Relaxed structures from a DFT study of these cases:
- MoCl5 adsorbed on a full inhibitor layer of aniline (bound by aniline → C6H6N* + ½ H2; 2.6 per nm²), less one molecule per cell, on bare Mo(110)
- the reaction MoCl5 → MoCl4* + Cl* at a full inhibitor layer of aniline (bound by aniline → C6H6N* + ½ H2; 2.6 per nm²) on bare Mo(110)
- the reaction MoCl5 → MoCl4* + Cl* at a full inhibitor layer of aniline (bound by aniline → C6H6N* + ½ H2; 2.6 per nm²), less one molecule per cell, on bare Mo(110)
- MoCl5 adsorbed on a full inhibitor layer of aniline (bound by aniline → C6H6N* + ½ H2; 2.6 per nm²) on bare Mo(110)
- the reaction [C6H5N]H* + MoCl5 → [C6H5N]MoCl4* + HCl at a full inhibitor layer of aniline (bound by aniline → C6H6N* + ½ H2; 2.6 per nm²) on bare Mo(110)

They can include metastable forms and reference structures, such as a clean host or a free molecule. Learned potentials proposed many of the starting structures, and made any amorphous part.

A slab (C18Cl5H18Mo89N3), relaxed in r2SCAN+rVV10 with the first 44 atoms held:
133
Lattice="12.9631 0 0 -6.1003 11.8623 0 0 0 25" pbc="T T F"
Mo 6.482 0 6
Mo 9.15 0.539 6
Mo 11.819 1.078 6
Mo 1.525 1.618 6
Mo 4.194 2.157 6
Mo 6.863 2.696 6
Mo 9.532 3.235 6
Mo -0.762 3.774 6
Mo 1.906 4.314 6
Mo 4.575 4.853 6
Mo 7.244 5.392 6
Mo -3.05 5.931 6
Mo -0.381 6.47 6
Mo 2.288 7.01 6
Mo 4.957 7.549 6
Mo 7.625 8.088 6
Mo -2.669 8.627 6
Mo 0 9.166 6
Mo 2.669 9.706 6
Mo 5.338 10.245 6
Mo -4.957 10.784 6
Mo -2.288 11.323 6
Mo 0 0 8.223
Mo 2.669 0.539 8.223
Mo 5.338 1.078 8.223
Mo 8.007 1.618 8.223
Mo 10.676 2.157 8.223
Mo 0.381 2.696 8.223
Mo 3.05 3.235 8.223
Mo 5.719 3.774 8.223
Mo 8.388 4.314 8.223
Mo -1.906 4.853 8.223
Mo 0.763 5.392 8.223
Mo 3.431 5.931 8.223
Mo 6.1 6.47 8.223
Mo 8.769 7.01 8.223
Mo -1.525 7.549 8.223
Mo 1.144 8.088 8.223
Mo 3.813 8.627 8.223
Mo 6.482 9.166 8.223
Mo -3.813 9.706 8.223
Mo -1.144 10.245 8.223
Mo 1.525 10.784 8.223
Mo 4.194 11.323 8.223
Mo 6.455 0.011 10.443
Mo 11.818 1.054 10.444
Mo 1.539 1.594 10.407
Mo 6.872 2.691 10.435
Mo 9.541 3.224 10.413
Mo 4.582 4.86 10.431
Mo 4.959 7.538 10.401
Mo 0.013 9.174 10.427
Mo -4.95 10.781 10.408
Mo 9.163 0.522 10.481
Mo 4.188 2.162 10.474
Mo -0.774 3.79 10.464
Mo 1.916 4.311 10.479
Mo 7.241 5.409 10.477
Mo 9.897 5.939 10.467
Mo -0.353 6.463 10.496
Mo 2.291 6.998 10.456
Mo 7.615 8.084 10.467
Mo -2.643 8.607 10.472
Mo 2.647 9.739 10.481
Mo 5.319 10.239 10.461
Mo -2.306 11.315 10.47
Mo 12.928 0.02 12.571
Mo 5.363 1.148 12.607
Mo 7.926 1.696 12.612
Mo 10.679 2.181 12.638
Mo 0.48 2.636 12.583
Mo 3.021 3.258 12.56
Mo 8.467 4.259 12.639
Mo -1.857 4.839 12.601
Mo 3.41 5.953 12.649
Mo 6.129 6.489 12.598
Mo -1.541 7.621 12.638
Mo 3.931 8.61 12.573
Mo 6.485 9.191 12.602
Mo -3.915 9.746 12.625
Mo -1.106 10.207 12.626
Mo 2.729 0.507 12.67
Mo 5.646 3.856 12.672
Mo 1.178 8.061 12.69
Mo 1.556 10.825 12.667
Mo 0.714 5.434 12.768
Mo 8.771 6.971 12.766
Mo 4.157 11.437 12.828
N -0.642 4.636 14.384
N 7.282 6.428 14.364
N 2.737 10.611 14.422
C -0.739 3.219 14.583
C 7.051 5.034 14.57
C 2.694 9.185 14.583
C 0.269 0.976 14.733
C 6.634 2.218 14.685
C 7.995 2.766 14.675
C 3.996 8.592 14.745
Mo -2.612 10.111 14.744
C 11.934 0.349 14.773
C 10.767 1.199 14.821
C 0.433 2.424 14.781
C 10.931 2.628 14.801
C 8.209 4.206 14.788
C 1.643 6.947 14.839
C 4.093 7.16 14.787
C 5.541 3.118 14.932
C 5.749 4.504 14.899
C 2.952 6.315 14.881
Cl -2.581 7.475 14.873
C 1.517 8.379 14.868
Cl 7.817 9.538 14.888
Cl -0.276 10.857 14.883
Cl 3.317 0.691 15.073
H 6.527 1.245 15.15
H 1.053 0.395 15.187
H 8.696 2.151 15.217
H -0.925 5.188 15.195
H 5.044 6.809 15.15
H 7.206 7.026 15.185
H 4.774 9.188 15.209
H 2.428 11.118 15.25
H 9.901 0.809 15.34
H 1.293 2.855 15.281
H 10.197 3.265 15.258
H 4.979 5.133 15.297
H 0.831 6.396 15.299
H 0.643 8.81 15.328
H 5.786 11.262 15.293
H 4.627 2.731 15.358
H 8.986 4.63 15.416
H 3.032 5.361 15.392
Cl -2.576 9.839 17.147

A slab (C18Cl5H18Mo89N3, net moment 0.3 μB), relaxed in r2SCAN+rVV10 with the first 44 atoms held:
133
Lattice="12.9631 0 0 -6.1003 11.8623 0 0 0 25" pbc="T T F"
Mo 6.482 0 6
Mo 9.15 0.539 6
Mo 11.819 1.078 6
Mo 1.525 1.618 6
Mo 4.194 2.157 6
Mo 6.863 2.696 6
Mo 9.532 3.235 6
Mo -0.762 3.774 6
Mo 1.906 4.314 6
Mo 4.575 4.853 6
Mo 7.244 5.392 6
Mo -3.05 5.931 6
Mo -0.381 6.47 6
Mo 2.288 7.01 6
Mo 4.957 7.549 6
Mo 7.625 8.088 6
Mo -2.669 8.627 6
Mo 0 9.166 6
Mo 2.669 9.706 6
Mo 5.338 10.245 6
Mo -4.957 10.784 6
Mo -2.288 11.323 6
Mo 0 0 8.223
Mo 2.669 0.539 8.223
Mo 5.338 1.078 8.223
Mo 8.007 1.618 8.223
Mo 10.676 2.157 8.223
Mo 0.381 2.696 8.223
Mo 3.05 3.235 8.223
Mo 5.719 3.774 8.223
Mo 8.388 4.314 8.223
Mo -1.906 4.853 8.223
Mo 0.763 5.392 8.223
Mo 3.431 5.931 8.223
Mo 6.1 6.47 8.223
Mo 8.769 7.01 8.223
Mo -1.525 7.549 8.223
Mo 1.144 8.088 8.223
Mo 3.813 8.627 8.223
Mo 6.482 9.166 8.223
Mo -3.813 9.706 8.223
Mo -1.144 10.245 8.223
Mo 1.525 10.784 8.223
Mo 4.194 11.323 8.223
Mo 6.455 0.011 10.442
Mo 11.818 1.054 10.446
Mo 1.539 1.593 10.407
Mo 6.871 2.689 10.434
Mo 9.541 3.224 10.414
Mo 4.583 4.861 10.429
Mo 4.958 7.539 10.398
Mo 0.009 9.174 10.429
Mo -4.947 10.781 10.409
Mo 9.165 0.522 10.478
Mo 4.187 2.162 10.473
Mo -0.775 3.789 10.462
Mo 1.915 4.31 10.479
Mo 7.242 5.409 10.475
Mo 9.897 5.939 10.468
Mo -0.356 6.464 10.498
Mo 2.29 6.998 10.453
Mo 7.616 8.082 10.463
Mo -2.642 8.61 10.477
Mo 2.645 9.737 10.478
Mo 5.322 10.24 10.459
Mo -2.302 11.318 10.474
Mo 12.929 0.016 12.576
Mo 5.366 1.148 12.616
Mo 7.921 1.692 12.614
Mo 10.681 2.18 12.64
Mo 0.478 2.636 12.583
Mo 3.02 3.259 12.558
Mo 8.464 4.257 12.638
Mo -1.859 4.84 12.602
Mo 3.415 5.952 12.645
Mo 6.13 6.493 12.595
Mo -1.545 7.626 12.643
Mo 3.932 8.611 12.57
Mo 6.488 9.185 12.597
Mo -3.912 9.745 12.615
Mo -1.093 10.219 12.641
Mo 1.565 10.816 12.65
Mo 2.729 0.509 12.676
Mo 5.651 3.858 12.66
Mo 1.181 8.058 12.691
Mo 0.71 5.433 12.769
Mo 8.77 6.966 12.769
Mo 4.16 11.432 12.825
N -0.649 4.629 14.385
N 7.275 6.402 14.365
N 2.717 10.599 14.42
C -0.746 3.211 14.58
C 7.043 5.004 14.562
C 2.689 9.172 14.58
C 0.265 0.969 14.742
C 6.638 2.177 14.694
C 7.994 2.738 14.685
C 3.994 8.584 14.743
C 11.932 0.34 14.776
C 10.763 1.189 14.821
C 0.428 2.417 14.781
C 10.927 2.618 14.803
C 8.201 4.179 14.789
C 1.647 6.928 14.827
C 4.096 7.152 14.79
Mo -2.658 10.102 14.782
C 5.539 3.079 14.916
C 5.741 4.467 14.884
C 2.959 6.303 14.877
Cl -2.572 7.495 14.894
C 1.516 8.36 14.863
Cl 7.783 9.534 14.874
Cl -0.337 10.798 14.953
Cl 3.292 0.683 15.084
H 1.044 0.391 15.207
H 6.536 1.21 15.174
H 8.698 2.13 15.229
H -0.926 5.179 15.199
H 5.047 6.8 15.153
H 7.202 6.992 15.192
H 4.769 9.184 15.209
H 2.406 11.104 15.248
H 9.896 0.796 15.336
H 4.622 2.694 15.34
H 1.287 2.85 15.281
H 10.192 3.255 15.26
H 4.968 5.095 15.277
H 0.837 6.375 15.29
H 0.643 8.788 15.327
H 5.79 11.253 15.297
H 8.976 4.609 15.415
H 3.04 5.348 15.386
Cl -2.751 9.874 17.187

A slab (C18Cl5H18Mo89N3), relaxed in r2SCAN+rVV10 with the first 44 atoms held:
133
Lattice="12.9631 0 0 -6.1003 11.8623 0 0 0 25" pbc="T T F"
Mo 6.482 0 6
Mo 9.15 0.539 6
Mo 11.819 1.078 6
Mo 1.525 1.618 6
Mo 4.194 2.157 6
Mo 6.863 2.696 6
Mo 9.532 3.235 6
Mo -0.762 3.774 6
Mo 1.906 4.314 6
Mo 4.575 4.853 6
Mo 7.244 5.392 6
Mo -3.05 5.931 6
Mo -0.381 6.47 6
Mo 2.288 7.01 6
Mo 4.957 7.549 6
Mo 7.625 8.088 6
Mo -2.669 8.627 6
Mo 0 9.166 6
Mo 2.669 9.706 6
Mo 5.338 10.245 6
Mo -4.957 10.784 6
Mo -2.288 11.323 6
Mo 0 0 8.223
Mo 2.669 0.539 8.223
Mo 5.338 1.078 8.223
Mo 8.007 1.618 8.223
Mo 10.676 2.157 8.223
Mo 0.381 2.696 8.223
Mo 3.05 3.235 8.223
Mo 5.719 3.774 8.223
Mo 8.388 4.314 8.223
Mo -1.906 4.853 8.223
Mo 0.763 5.392 8.223
Mo 3.431 5.931 8.223
Mo 6.1 6.47 8.223
Mo 8.769 7.01 8.223
Mo -1.525 7.549 8.223
Mo 1.144 8.088 8.223
Mo 3.813 8.627 8.223
Mo 6.482 9.166 8.223
Mo -3.813 9.706 8.223
Mo -1.144 10.245 8.223
Mo 1.525 10.784 8.223
Mo 4.194 11.323 8.223
Mo 11.821 1.054 10.442
Mo 1.539 1.592 10.426
Mo 6.875 2.682 10.435
Mo 9.558 3.232 10.421
Mo 4.585 4.855 10.413
Mo 2.286 6.995 10.445
Mo 4.952 7.547 10.384
Mo 0.019 9.177 10.417
Mo -4.947 10.784 10.423
Mo 6.453 0.01 10.454
Mo 9.168 0.518 10.477
Mo 4.183 2.164 10.474
Mo -0.76 3.784 10.46
Mo 1.91 4.314 10.459
Mo 7.233 5.405 10.452
Mo 9.888 5.926 10.484
Mo -0.386 6.448 10.521
Mo 7.609 8.093 10.455
Mo -2.655 8.596 10.464
Mo 2.652 9.732 10.48
Mo 5.329 10.247 10.479
Mo -2.298 11.323 10.486
Mo 0.457 2.676 12.532
Mo 3.029 3.244 12.545
Mo 12.949 0.012 12.616
Mo 7.931 1.694 12.614
Mo 10.681 2.177 12.618
Mo 5.652 3.831 12.628
Mo 8.424 4.227 12.632
Mo 3.405 5.952 12.596
Mo 6.12 6.502 12.563
Mo -1.51 7.615 12.602
Mo 3.919 8.58 12.593
Mo 6.484 9.178 12.601
Mo -1.162 10.19 12.623
Mo 1.571 10.808 12.641
Mo 2.703 0.525 12.67
Mo 8.695 6.957 12.746
Mo 1.143 8.08 12.666
Mo -3.867 9.691 12.652
Mo 5.436 1.171 12.759
Mo -1.855 4.837 12.754
Mo 0.818 5.406 12.8
Mo 4.158 11.409 12.83
N -0.425 4.435 14.391
N 7.161 6.382 14.366
N 2.74 10.588 14.416
C 6.989 4.975 14.543
C -0.625 3.027 14.604
Cl -2.527 6.561 14.563
C 2.635 9.168 14.582
C 6.785 2.108 14.734
C 8.077 2.781 14.671
C 3.875 7.036 14.719
Mo -2.605 10.292 14.703
Cl -0.299 11.119 14.726
C 11.821 0.203 14.812
C 10.713 1.136 14.778
C 0.445 2.136 14.806
C 10.983 2.563 14.764
C 8.194 4.221 14.775
C 5.711 4.35 14.821
C 2.65 6.276 14.829
C 3.891 8.484 14.755
C 0.189 0.714 14.857
C 5.606 2.934 14.85
C 1.402 7.023 14.875
C 1.404 8.456 14.86
Cl 7.922 9.407 14.916
H 1.394 2.525 15.144
H 4.768 6.599 15.135
Cl 3.167 0.752 15.197
H 8.829 2.236 15.21
H 4.886 4.919 15.208
H -0.624 4.973 15.236
H 7.07 6.963 15.196
H 2.431 11.11 15.235
H 0.915 0.086 15.341
H 9.813 0.819 15.288
H 4.724 2.509 15.308
H 10.322 3.248 15.274
H 0.551 8.965 15.283
H 4.686 8.998 15.284
H 5.563 11.105 15.291
H 6.796 1.225 15.359
H 8.951 4.677 15.402
H 2.688 5.334 15.367
H 0.553 6.575 15.376
Cl -2.107 8.998 16.621
